Relaxed point defects in TiSi8N12 (Pm)

Each is one defect in a periodic cell, named by the atoms that it adds and removes. Nearby atoms may have rearranged, and its site needn't be the most stable one. Unless it was free, the lattice is the bulk crystal's, which may come from another functional.

N in place of one Si atom (N97Si63Ti8, charge +1), loosely relaxed in r2SCAN:
168
Lattice="-3.771 -5.8624 6.6595 -3.771 5.8624 6.6595 -19.2955 0 -6.7611" pbc="T T T"
N -19.114 -0.279 -4.14
N -19.134 -0.176 -2.842
Si -15.334 -1.453 -2.678
Si -15.312 1.488 -2.708
N -19.1 -2.88 -2.482
N -19.068 2.73 -2.457
N -21.805 -1.436 -2.151
N -16.122 0.026 -2.248
N -11.331 0.004 -2.193
N -8.56 -0.005 -2.227
N -21.816 1.462 -2.117
N -13.758 -1.453 -1.968
N -13.746 1.474 -1.972
Ti -20.785 0.014 -1.71
Ti -20.787 -2.924 -1.63
Si -5.348 -0.012 -1.587
Ti -20.767 2.932 -1.61
Si -12.919 0.011 -1.508
Ti -17.726 0.02 -1.274
Ti -17.691 -2.913 -1.17
Si -9.938 -0.002 -1.168
Ti -17.633 2.938 -1.185
N -9.903 -1.468 -0.22
N -9.905 1.464 -0.222
N -17.557 -4.378 -0.062
N -17.542 -1.384 -0.102
N -17.557 1.442 -0.09
N -17.592 4.404 -0.053
N -5.138 -0.016 0.146
N -20.234 -2.887 0.206
N -12.758 -2.923 0.224
N -20.279 0.045 0.174
N -12.756 0.008 0.223
N -12.757 2.94 0.22
N -20.423 3.004 0.303
Si -5.119 -1.482 1.082
Si -5.089 1.446 1.091
Si -20.313 -4.359 1.168
Si -12.72 -1.457 1.174
Si -20.313 -1.432 1.163
Si -20.342 1.504 1.183
Si -12.725 1.475 1.171
Si -20.39 4.497 1.2
Si -2.1 -1.539 1.439
Si -9.733 -1.469 1.51
Si -9.737 1.461 1.508
Si -2.029 1.458 1.478
Si -17.335 -4.379 1.64
Si -17.332 -1.435 1.62
Si -17.348 1.476 1.626
Si -17.381 4.415 1.65
N -21.832 -4.31 1.882
N -8.901 -2.934 1.968
N -21.848 -1.455 2.008
N -1.146 -0.097 1.972
N -8.896 -0.003 1.955
N -21.877 1.471 2.022
N -8.9 2.924 1.958
N -22.049 4.497 1.962
N -16.503 -2.904 2.063
N -6.498 -1.48 2.148
N -3.698 -1.48 2.111
N -16.506 0.022 2.082
N -3.659 1.415 2.12
N -6.483 1.455 2.148
N -16.532 2.948 2.082
N -18.944 -4.375 2.24
N -14.119 -4.388 2.219
N -11.328 -4.397 2.202
N -14.108 -1.451 2.224
N -11.324 -1.465 2.201
N -18.946 -1.429 2.226
N -18.967 1.49 2.235
N -14.118 1.483 2.218
N -11.328 1.464 2.199
N -14.119 4.406 2.218
N -11.329 4.393 2.2
N -19.01 4.432 2.26
Si -22.656 -2.971 2.466
Si -22.702 -0.013 2.471
Si -22.75 2.915 2.472
Si -14.908 -5.855 2.745
Si -14.9 -2.916 2.744
Si -7.312 -2.944 2.665
Si -14.899 0.016 2.749
Si -7.307 -0.009 2.654
Si -14.915 2.945 2.742
Si -7.309 2.921 2.653
Si -4.041 -1.478 3.811
Si -4.035 1.448 3.814
Si -11.535 -4.403 3.923
Si -11.535 -1.474 3.922
Si -11.538 1.46 3.92
Si -11.537 4.391 3.922
Si -19.078 -1.439 3.951
Si -19.097 1.48 3.965
N -22.866 -0.043 4.179
N -4.818 -2.951 4.309
N -4.84 -0.016 4.292
N -4.827 2.917 4.296
N -7.526 -2.958 4.396
N -19.85 -2.906 4.41
N -12.331 -2.938 4.432
N -19.875 0.013 4.417
N -12.328 -0.006 4.433
N -7.544 -0.019 4.378
N -19.888 2.943 4.429
N -12.332 2.926 4.432
N -7.538 2.92 4.38
N -15.101 -2.924 4.464
N -25.538 -1.49 4.477
N -15.097 0.013 4.468
N -25.538 1.471 4.464
N -15.107 2.942 4.465
N -9.949 -4.409 4.637
N -9.951 -1.484 4.637
N -9.953 1.454 4.631
N -9.95 4.388 4.633
N -17.509 -1.451 4.681
N -17.522 1.478 4.687
Ti -24.549 -0.002 5.016
Si -16.69 -2.919 5.149
Si -9.119 -2.947 5.078
Si -9.129 -0.014 5.069
Si -9.126 2.92 5.068
Si -16.688 0.014 5.15
Si -16.696 2.942 5.153
Si -6.142 -2.959 5.431
Si -6.165 -0.026 5.41
Si -6.156 2.908 5.409
Si -13.709 -2.932 5.491
Ti -21.454 0.008 5.482
Si -13.705 0 5.494
Si -13.711 2.931 5.49
N -6.029 -4.433 6.402
N -13.673 -1.467 6.44
N -6.074 -1.489 6.372
N -6.088 1.441 6.36
N -13.672 1.466 6.441
N -6.062 4.374 6.375
N -8.906 -2.95 6.81
N -8.928 -0.016 6.8
N -8.924 2.916 6.801
N -24.059 0.04 6.877
N -16.527 0.008 6.882
Si -8.891 -1.479 7.747
Si -8.904 1.448 7.742
Si -16.497 -1.458 7.831
Si -16.497 1.472 7.833
Si -5.874 -1.489 8.105
Si -5.898 1.418 8.089
Si -13.508 -1.471 8.17
Si -13.508 1.463 8.172
N -5.021 -0.022 8.539
N -5.044 2.874 8.546
N -5.005 -2.931 8.584
N -12.676 -0.005 8.627
N -10.278 -1.475 8.802
N -7.483 -1.488 8.771
N -20.293 0.009 8.75
N -7.496 1.44 8.766
N -10.282 1.454 8.805
Si -11.085 -0.011 9.32
Si -7.788 -1.484 10.47
Si -7.79 1.448 10.468
N -8.579 -0.018 10.973
N -11.297 -0.012 11.052
Si -9.911 -0.021 12.082

N in place of one Si atom (N97Si63Ti8, charge -1), loosely relaxed in r2SCAN:
168
Lattice="-3.771 -5.8624 6.6595 -3.771 5.8624 6.6595 -19.2955 0 -6.7611" pbc="T T T"
N -18.056 -0.833 -3.745
Si -15.375 1.498 -2.794
Si -15.368 -1.401 -2.738
N -18.821 -0.975 -2.691
N -18.998 2.262 -2.659
Ti -20.558 0.048 -2.569
N -21.733 -1.361 -2.279
N -16.141 0.063 -2.252
N -8.599 0.03 -2.184
N -21.773 1.482 -2.212
N -11.367 0.046 -2.149
N -13.793 -1.415 -1.97
N -13.798 1.517 -1.989
Ti -20.602 -2.862 -1.908
Ti -20.652 2.911 -1.895
Si -5.396 0.021 -1.519
Si -12.983 0.055 -1.502
Ti -17.713 2.978 -1.311
Ti -17.749 -2.908 -1.203
Ti -17.789 0.049 -1.145
Si -9.981 0.036 -1.124
N -9.936 -1.431 -0.173
N -9.933 1.502 -0.172
N -17.406 -4.335 -0.107
N -19.952 -2.914 -0.078
N -17.369 -1.385 -0.099
N -19.974 -0.015 -0.102
N -17.426 1.582 -0.119
N -20.197 2.911 0.035
N -12.805 -2.886 0.243
N -12.804 0.049 0.243
N -5.233 0.018 0.213
N -12.808 2.979 0.238
Si -20.202 -1.461 0.89
Si -20.216 1.373 0.912
Si -20.237 -4.391 0.96
Si -20.16 4.363 0.986
Si -5.183 -1.455 1.157
Si -12.765 -1.418 1.197
Si -12.764 1.515 1.196
Si -5.194 1.49 1.157
N -21.776 -4.36 1.5
Si -17.304 -4.346 1.601
Si -2.152 -1.452 1.564
Si -17.302 -1.41 1.607
Si -9.773 -1.436 1.559
Si -17.317 1.532 1.593
Si -9.773 1.5 1.56
Si -2.179 1.466 1.555
Si -17.301 4.457 1.58
N -21.799 -1.599 1.693
N -21.809 1.232 1.726
N -8.942 -2.902 2.021
N -8.952 0.03 2.018
N -8.945 2.965 2.024
N -18.929 -4.382 2.145
N -16.498 -2.879 2.107
N -18.941 -1.433 2.128
N -16.505 0.066 2.102
N -18.952 1.504 2.136
N -16.5 2.991 2.092
N -21.705 4.076 2.053
N -11.364 -4.365 2.234
Si -22.571 -3.155 2.238
N -3.798 -1.52 2.174
N -11.369 -1.433 2.234
N -6.568 -1.44 2.218
N -1.482 0.014 2.17
N -11.369 1.504 2.234
N -6.577 1.49 2.219
N -3.818 1.522 2.181
N -18.923 4.436 2.183
N -11.365 4.435 2.233
N -14.116 -4.348 2.282
N -14.123 -1.414 2.279
Si -22.6 -0.232 2.318
N -14.121 1.517 2.279
N -14.116 4.444 2.281
Si -22.651 2.566 2.408
Si -7.356 -2.908 2.739
Si -7.368 0.024 2.734
Si -7.359 2.959 2.743
Si -14.917 -5.814 2.79
Si -14.92 -2.882 2.792
Si -14.925 0.054 2.789
Si -14.923 2.982 2.788
Si -19.132 -1.411 3.846
Si -4.041 -1.442 3.889
Si -19.146 1.53 3.863
Si -4.062 1.493 3.893
Si -11.576 -4.368 3.959
Si -11.58 -1.436 3.958
N -22.75 -0.633 4.026
Si -11.58 1.496 3.958
Si -11.577 4.427 3.959
N -22.745 2.161 4.081
N -19.907 -2.876 4.295
N -19.916 0.054 4.3
N -19.932 2.99 4.325
N -4.836 -2.905 4.414
N -4.857 0.02 4.393
N -4.846 2.961 4.415
N -15.138 -2.884 4.511
N -12.371 -2.901 4.475
N -7.575 -2.916 4.463
N -25.535 -1.419 4.497
N -15.142 0.047 4.509
N -12.374 0.031 4.473
N -7.587 0.02 4.457
N -25.521 1.549 4.5
N -15.14 2.974 4.508
N -12.372 2.963 4.474
N -7.577 2.957 4.468
N -9.993 -4.374 4.679
N -17.574 -1.413 4.669
N -9.998 -1.441 4.679
N -17.577 1.52 4.673
N -9.999 1.487 4.68
N -9.995 4.419 4.68
Ti -24.411 0.024 4.792
Si -16.759 -2.881 5.149
Si -9.17 -2.907 5.136
Si -9.174 0.022 5.142
Si -9.172 2.951 5.139
Si -16.762 0.052 5.151
Si -16.755 2.979 5.157
Ti -21.497 0.042 5.387
Si -13.752 -2.895 5.536
Si -6.181 -2.922 5.504
Si -13.755 0.035 5.534
Si -6.195 0.01 5.49
Si -13.753 2.966 5.534
Si -6.185 2.956 5.509
N -6.141 -1.453 6.448
N -6.137 1.476 6.445
N -6.127 -4.39 6.465
N -21.23 -1.398 6.53
N -13.704 -1.429 6.488
N -13.706 1.5 6.487
N -6.105 4.417 6.475
N -23.865 -0.045 6.673
N -9.007 -2.908 6.866
N -16.58 0.047 6.898
N -8.989 0.018 6.874
N -9 2.943 6.868
Si -8.934 -1.449 7.824
Si -8.93 1.482 7.827
Si -16.532 -1.419 7.854
Si -16.532 1.511 7.857
Si -5.914 -1.48 8.185
Si -13.539 -1.431 8.221
Si -5.915 1.443 8.176
Si -13.539 1.496 8.22
N -5.058 -2.932 8.647
N -5.036 -0.019 8.623
N -5.017 2.896 8.629
N -20.259 0.049 8.749
N -12.706 0.032 8.682
N -7.531 -1.455 8.848
N -10.321 -1.442 8.886
N -10.318 1.491 8.886
N -7.522 1.46 8.851
Si -11.119 0.025 9.404
Si -7.801 -1.437 10.569
Si -7.787 1.496 10.579
N -11.341 0.016 11.129
N -8.609 0.03 11.065
Si -9.946 0.017 12.169

N in place of one Si atom (N97Si63Ti8, charge -3), loosely relaxed in r2SCAN:
168
Lattice="-3.771 -5.8624 6.6595 -3.771 5.8624 6.6595 -19.2955 0 -6.7611" pbc="T T T"
N -18.943 -1.361 -3.629
Ti -20.307 0.01 -2.868
Si -15.42 -1.383 -2.718
Si -15.424 1.501 -2.746
N -19.041 2.253 -2.626
N -21.618 -1.337 -2.423
N -18.767 -1.161 -2.265
N -21.697 1.419 -2.324
N -8.586 0.034 -2.173
N -16.205 0.067 -2.239
N -11.368 0.055 -2.138
N -13.81 -1.402 -1.941
N -13.815 1.522 -1.947
Ti -20.582 -2.825 -1.807
Ti -20.693 2.854 -1.808
Si -5.371 0.02 -1.569
Si -12.999 0.061 -1.493
Ti -17.762 2.993 -1.25
Ti -17.786 -2.84 -1.195
Si -9.982 0.041 -1.124
Ti -17.825 0.02 -1.018
N -9.933 -1.426 -0.175
N -9.927 1.505 -0.171
N -17.426 -4.298 -0.055
N -17.434 1.634 -0.053
N -19.995 -2.897 0.034
N -17.299 -1.395 0.008
N -19.939 0.01 0.065
N -20.218 2.934 0.115
N -5.225 0.016 0.156
N -12.8 -2.875 0.258
N -12.8 0.057 0.259
N -12.8 2.986 0.256
Si -20.249 -4.383 1.022
Si -20.205 -1.435 0.985
Si -20.257 1.405 1.018
Si -5.161 -1.457 1.104
Si -5.183 1.488 1.102
Si -20.254 4.408 1.097
Si -12.775 -1.409 1.207
Si -12.771 1.522 1.206
Si -2.189 1.471 1.45
Si -2.131 -1.488 1.467
Si -17.325 -4.328 1.632
Si -9.777 -1.432 1.555
Si -9.774 1.502 1.559
Si -17.345 1.559 1.645
Si -17.327 4.478 1.605
N -21.754 -4.413 1.654
Si -17.311 -1.401 1.689
N -21.81 -1.597 1.756
N -21.839 1.26 1.812
N -1.504 0.018 1.938
N -8.944 -2.898 2
N -8.955 0.032 2.003
N -8.947 2.968 2.005
N -21.691 4.07 2.042
N -16.493 -5.796 2.119
N -3.786 -1.525 2.098
N -6.571 -1.44 2.139
N -6.584 1.488 2.143
N -3.817 1.527 2.109
N -16.508 3.018 2.134
N -18.931 -4.366 2.206
N -11.363 -4.358 2.235
N -16.506 -2.876 2.185
N -18.934 -1.437 2.224
N -11.371 -1.428 2.235
N -16.519 0.093 2.171
N -18.955 1.539 2.223
N -11.369 1.508 2.236
N -11.364 4.44 2.236
N -18.923 4.464 2.223
N -14.11 -4.337 2.302
Si -22.577 -3.157 2.276
N -14.125 -1.402 2.298
N -14.12 1.531 2.296
N -14.112 4.457 2.299
Si -22.607 -0.204 2.36
Si -22.669 2.695 2.45
Si -7.338 -2.905 2.682
Si -7.352 0.021 2.681
Si -7.343 2.957 2.69
Si -14.932 -5.802 2.798
Si -14.926 -2.874 2.813
Si -14.936 0.07 2.805
Si -14.937 2.998 2.798
Si -3.943 -1.439 3.822
Si -3.981 1.473 3.836
Si -19.161 -1.404 3.923
Si -19.168 1.541 3.93
Si -11.567 -4.364 3.958
Si -11.568 -1.432 3.958
Si -11.569 1.498 3.959
Si -11.569 4.429 3.959
N -22.756 -0.627 4.062
N -22.8 2.111 4.153
N -4.795 -2.89 4.343
N -4.812 0.004 4.322
N -4.812 2.935 4.347
N -19.927 -2.869 4.371
N -7.554 -2.908 4.4
N -7.56 0.01 4.4
N -19.919 0.066 4.381
N -7.559 2.943 4.407
N -19.932 3 4.398
N -15.13 -2.879 4.534
N -12.357 -2.897 4.487
N -25.513 -1.433 4.484
N -12.359 0.034 4.485
N -15.133 0.053 4.529
N -25.519 1.559 4.516
N -15.138 2.987 4.522
N -12.359 2.965 4.486
N -9.973 -4.372 4.641
N -9.975 -1.44 4.642
N -9.977 1.484 4.644
N -9.976 4.416 4.645
N -17.571 -1.406 4.717
N -17.572 1.529 4.717
Ti -24.399 0.044 4.837
Si -9.139 -2.906 5.087
Si -9.14 0.02 5.098
Si -9.142 2.947 5.093
Si -16.765 -2.88 5.163
Si -16.761 0.061 5.168
Si -16.767 2.997 5.167
Si -6.14 -2.916 5.425
Si -6.146 -0.005 5.419
Ti -21.539 0.094 5.443
Si -6.148 2.93 5.436
Si -13.746 -2.89 5.543
Si -13.748 0.04 5.539
Si -13.753 2.971 5.535
N -6.137 -4.381 6.362
N -6.123 -1.46 6.383
N -6.133 1.448 6.37
N -6.118 4.394 6.375
N -13.696 -1.424 6.49
N -13.7 1.506 6.487
N -21.235 -1.367 6.565
N -23.866 -0.018 6.711
N -8.996 -2.906 6.812
N -8.971 0.014 6.826
N -8.986 2.936 6.816
N -16.57 0.056 6.917
Si -8.905 -1.452 7.779
Si -8.9 1.478 7.783
Si -16.538 -1.411 7.865
Si -16.537 1.521 7.866
Si -5.885 -1.493 8.133
Si -5.89 1.425 8.111
Si -13.54 -1.427 8.22
Si -13.54 1.5 8.217
N -5.041 -2.952 8.548
N -5.034 2.86 8.507
N -5.031 -0.038 8.575
N -12.706 0.036 8.661
N -7.512 -1.466 8.795
N -10.317 -1.445 8.819
N -7.506 1.442 8.799
N -10.315 1.492 8.818
Si -11.1 0.025 9.351
Si -7.752 -1.451 10.529
Si -7.739 1.493 10.537
N -8.595 0.021 10.988
N -11.331 0.013 11.066
Si -9.92 0.005 12.097

N in place of one Si atom (N97Si63Ti8, charge -5), loosely relaxed in r2SCAN:
168
Lattice="-3.771 -5.8624 6.6595 -3.771 5.8624 6.6595 -19.2955 0 -6.7611" pbc="T T T"
N -19.326 -1.609 -3.35
Si -15.447 -1.355 -2.809
Si -15.461 1.53 -2.799
N -18.911 2.135 -2.763
Ti -20.405 -0.051 -2.658
N -16.228 0.085 -2.322
N -21.698 1.5 -2.303
N -21.743 -1.321 -2.199
N -8.597 0.042 -2.16
N -18.82 -1.244 -2.148
N -11.371 0.077 -2.123
Ti -20.532 2.936 -2.075
Ti -20.471 -2.801 -1.965
N -13.822 -1.376 -1.965
N -13.83 1.543 -1.958
Si -5.386 0.022 -1.534
Si -13.027 0.082 -1.509
Ti -17.786 -2.85 -1.161
Ti -17.803 2.985 -1.243
Si -9.996 0.052 -1.111
Ti -17.869 0.027 -1.034
N -19.753 2.991 -0.292
N -9.936 -1.416 -0.16
N -9.929 1.517 -0.155
N -17.329 -4.314 -0.066
N -17.318 1.624 -0.091
N -19.887 -2.856 -0.029
N -17.251 -1.353 -0.004
N -19.956 0.141 0.02
N -5.246 0.015 0.191
N -12.811 -2.853 0.256
N -12.809 0.076 0.257
N -12.809 3.006 0.258
Si -20.205 -4.357 0.908
Si -20.195 -1.375 0.893
Si -20.062 4.328 0.858
Si -20.387 1.663 0.994
Si -5.192 1.49 1.14
Si -5.153 -1.457 1.153
Si -12.792 -1.389 1.206
Si -12.784 1.539 1.207
N -21.757 -4.466 1.419
Si -2.115 -1.496 1.529
Si -2.193 1.445 1.523
N -21.276 3.374 1.52
Si -17.315 -4.309 1.613
Si -9.785 -1.424 1.571
Si -9.781 1.512 1.575
Si -17.356 1.585 1.6
Si -17.271 4.51 1.556
N -21.798 -1.663 1.674
Si -17.318 -1.366 1.666
N -21.904 1.124 1.821
N -8.952 -2.888 2.02
N -8.965 0.04 2.022
N -1.52 0.003 2.032
N -8.957 2.978 2.028
N -16.468 -5.766 2.13
N -3.84 1.525 2.147
N -16.487 3.037 2.118
N -18.866 4.502 2.14
N -18.925 -4.339 2.157
N -11.37 -4.344 2.243
Si -22.503 -3.242 2.182
N -16.511 -2.846 2.189
N -3.793 -1.536 2.159
N -18.937 -1.38 2.175
N -11.383 -1.416 2.242
N -6.584 -1.436 2.171
N -16.527 0.123 2.184
N -11.377 1.52 2.244
N -6.606 1.493 2.168
N -18.961 1.615 2.157
N -11.37 4.453 2.245
N -14.1 -4.308 2.324
N -14.127 -1.378 2.312
Si -22.606 -0.313 2.348
N -14.111 1.548 2.317
N -14.1 4.479 2.322
Si -22.554 2.711 2.437
Si -7.345 -2.901 2.719
Si -7.36 0.025 2.715
Si -7.354 2.962 2.727
Si -14.928 -5.777 2.811
Si -14.942 -2.849 2.818
Si -14.955 0.094 2.809
Si -14.943 3.016 2.8
Si -19.192 -1.379 3.871
Si -3.975 -1.439 3.894
Si -3.976 1.492 3.886
Si -19.194 1.583 3.859
Si -11.582 -4.356 3.966
Si -11.586 -1.424 3.965
N -22.769 -0.808 4.038
Si -11.584 1.507 3.967
Si -11.582 4.437 3.968
N -22.688 1.954 4.202
N -19.93 -2.839 4.314
N -4.855 0.025 4.34
N -19.926 0.102 4.316
N -7.58 -2.914 4.433
N -4.843 -2.907 4.358
N -7.587 0.009 4.429
N -7.577 2.947 4.442
N -19.932 3.039 4.357
N -4.839 2.951 4.374
N -15.142 -2.858 4.544
N -12.369 -2.889 4.499
N -25.521 -1.383 4.472
N -12.37 0.042 4.498
N -15.142 0.073 4.538
N -25.5 1.58 4.479
N -15.147 3.005 4.529
N -12.37 2.974 4.498
N -9.994 -4.373 4.664
N -17.588 -1.382 4.708
N -9.998 -1.438 4.659
N -9.996 1.49 4.666
N -17.588 1.552 4.702
N -9.993 4.42 4.668
Ti -24.362 0.072 4.762
Si -9.162 -2.906 5.115
Si -9.163 0.023 5.125
Si -16.799 3.021 5.149
Si -9.158 2.952 5.126
Si -16.798 -2.858 5.152
Si -16.791 0.086 5.154
Ti -21.548 0.113 5.395
Si -6.157 -2.932 5.464
Si -6.164 -0.002 5.452
Si -13.766 0.051 5.548
Si -6.154 2.935 5.48
Si -13.771 2.982 5.543
Si -13.764 -2.879 5.552
N -6.157 -4.388 6.415
N -6.152 -1.468 6.408
N -6.161 1.446 6.401
N -6.141 4.399 6.42
N -13.699 -1.413 6.504
N -21.118 -1.326 6.522
N -13.704 1.517 6.5
N -23.735 0.01 6.604
N -9.032 -2.908 6.837
N -9.007 0.015 6.85
N -9.008 2.941 6.848
N -16.578 0.077 6.918
Si -8.927 -1.453 7.808
Si -8.907 1.479 7.814
Si -16.548 -1.391 7.866
Si -16.549 1.544 7.866
Si -5.912 -1.511 8.167
Si -13.545 -1.417 8.235
Si -5.881 1.414 8.151
Si -13.545 1.51 8.231
N -5.027 2.847 8.52
N -5.055 -2.962 8.6
N -5.066 -0.072 8.604
N -12.715 0.046 8.682
N -7.546 -1.479 8.818
N -10.342 -1.439 8.844
N -7.522 1.434 8.818
N -10.334 1.495 8.841
Si -11.109 0.032 9.388
Si -7.757 -1.44 10.565
Si -7.729 1.496 10.567
N -8.62 0.029 11.012
N -11.347 0.015 11.102
Si -9.924 0.006 12.14

N in place of one Si atom (N97Si63Ti8, charge -2, atomic moments summing to 0.8 μB), loosely relaxed in r2SCAN:
168
Lattice="-3.771 -5.8624 6.6595 -3.771 5.8624 6.6595 -19.2955 0 -6.7611" pbc="T T T"
N -18.5 -0.769 -3.632
Ti -20.368 0.069 -2.861
Si -15.416 -1.393 -2.695
Si -15.421 1.483 -2.744
N -19.063 2.277 -2.63
N -21.623 -1.323 -2.437
N -18.821 -1.129 -2.345
N -21.709 1.422 -2.301
N -8.589 0.029 -2.177
N -16.212 0.056 -2.221
N -11.375 0.044 -2.143
N -13.818 1.51 -1.954
N -13.812 -1.413 -1.943
Ti -20.599 -2.815 -1.838
Ti -20.703 2.861 -1.79
Si -5.37 0.018 -1.566
Si -12.997 0.051 -1.49
Ti -17.75 2.965 -1.254
Ti -17.791 -2.858 -1.203
Si -9.984 0.034 -1.128
Ti -17.856 0.006 -1.004
N -9.935 -1.432 -0.177
N -9.93 1.498 -0.174
N -17.467 -4.316 -0.07
N -17.456 1.604 -0.051
N -19.977 -2.894 -0.003
N -17.332 -1.412 -0.003
N -19.929 -0.008 0.057
N -20.263 2.92 0.144
N -5.221 0.016 0.161
N -12.802 -2.886 0.258
N -12.803 0.046 0.257
N -12.804 2.974 0.254
Si -20.247 -4.383 1.009
Si -20.204 -1.449 0.981
Si -20.228 1.381 1.011
Si -5.165 -1.458 1.105
Si -5.181 1.488 1.105
Si -20.285 4.38 1.114
Si -12.773 -1.42 1.208
Si -12.772 1.512 1.207
Si -2.181 1.486 1.446
Si -2.138 -1.475 1.465
N -21.766 -4.35 1.587
Si -17.336 -4.344 1.628
Si -9.776 -1.437 1.553
Si -9.775 1.496 1.556
Si -17.351 4.458 1.614
Si -17.315 -1.419 1.687
Si -17.343 1.539 1.653
N -21.808 -1.585 1.764
N -21.819 1.244 1.783
N -8.942 -2.903 2.001
N -8.952 0.027 2.003
N -1.491 0.02 1.967
N -8.945 2.963 2.007
N -3.778 -1.526 2.099
N -6.565 -1.441 2.148
N -3.804 1.53 2.112
N -16.519 3.003 2.131
N -18.946 -4.38 2.201
N -11.363 -4.365 2.234
N -16.51 -2.895 2.165
N -18.942 -1.454 2.219
N -11.369 -1.435 2.235
N -16.521 0.072 2.162
N -18.959 1.523 2.226
N -11.369 1.501 2.235
N -6.576 1.486 2.15
N -21.755 4.116 2.159
N -18.96 4.448 2.233
N -11.365 4.432 2.234
N -14.118 -4.352 2.295
Si -22.593 -3.132 2.263
N -14.128 -1.416 2.295
N -14.126 1.518 2.293
N -14.12 4.445 2.292
Si -22.614 -0.204 2.357
Si -22.639 2.616 2.416
Si -7.339 -2.908 2.684
Si -7.352 0.021 2.685
Si -7.343 2.955 2.691
Si -14.938 -5.816 2.793
Si -14.927 -2.889 2.809
Si -14.934 0.055 2.806
Si -14.939 2.986 2.798
Si -3.957 -1.433 3.82
Si -3.996 1.477 3.833
Si -19.151 -1.42 3.922
Si -19.157 1.529 3.937
Si -11.566 -4.369 3.958
Si -11.567 -1.437 3.958
Si -11.569 1.493 3.958
Si -11.569 4.424 3.958
N -22.766 -0.563 4.064
N -22.796 2.196 4.091
N -4.814 0.01 4.328
N -4.811 2.941 4.349
N -19.928 -2.883 4.368
N -7.55 -2.908 4.403
N -4.789 -2.886 4.353
N -7.558 0.018 4.406
N -19.913 0.051 4.382
N -7.554 2.945 4.412
N -19.935 2.985 4.402
N -15.136 -2.891 4.529
N -12.358 -2.902 4.483
N -25.517 -1.445 4.486
N -15.136 0.042 4.526
N -12.361 0.029 4.481
N -25.508 1.557 4.502
N -15.143 2.977 4.52
N -12.361 2.96 4.481
N -9.971 -4.374 4.643
N -9.974 -1.441 4.646
N -9.976 1.483 4.648
N -9.975 4.414 4.646
N -17.571 -1.419 4.711
N -17.572 1.517 4.716
Ti -24.426 0.028 4.86
Si -9.138 -2.907 5.091
Si -9.14 0.02 5.103
Si -9.142 2.946 5.096
Si -16.764 -2.893 5.164
Si -16.758 0.049 5.17
Si -16.763 2.985 5.172
Si -6.142 -2.908 5.429
Si -6.151 0.006 5.428
Ti -21.516 0.055 5.444
Si -6.149 2.936 5.439
Si -13.747 -2.898 5.539
Si -13.747 0.033 5.537
Si -13.753 2.965 5.533
N -6.128 -4.38 6.368
N -6.124 -1.45 6.386
N -6.116 1.464 6.387
N -6.102 4.401 6.382
N -13.697 -1.432 6.488
N -13.702 1.5 6.485
N -21.267 -1.405 6.567
N -23.916 -0.049 6.738
N -8.99 -2.907 6.817
N -8.964 0.016 6.833
N -8.983 2.937 6.821
N -16.572 0.044 6.916
Si -8.906 -1.452 7.781
Si -8.898 1.48 7.787
Si -16.538 -1.422 7.864
Si -16.538 1.51 7.867
Si -5.886 -1.479 8.127
Si -5.88 1.442 8.125
Si -13.541 -1.433 8.217
Si -13.54 1.495 8.214
N -5.042 -2.938 8.541
N -4.999 2.895 8.545
N -5.023 -0.025 8.573
N -12.705 0.031 8.661
N -7.505 -1.456 8.798
N -10.313 -1.446 8.822
N -20.279 0.047 8.766
N -10.309 1.489 8.823
N -7.493 1.458 8.804
Si -11.102 0.023 9.349
Si -7.762 -1.447 10.523
Si -7.742 1.499 10.538
N -8.586 0.026 10.997
N -11.325 0.011 11.068
Si -9.921 0.012 12.097
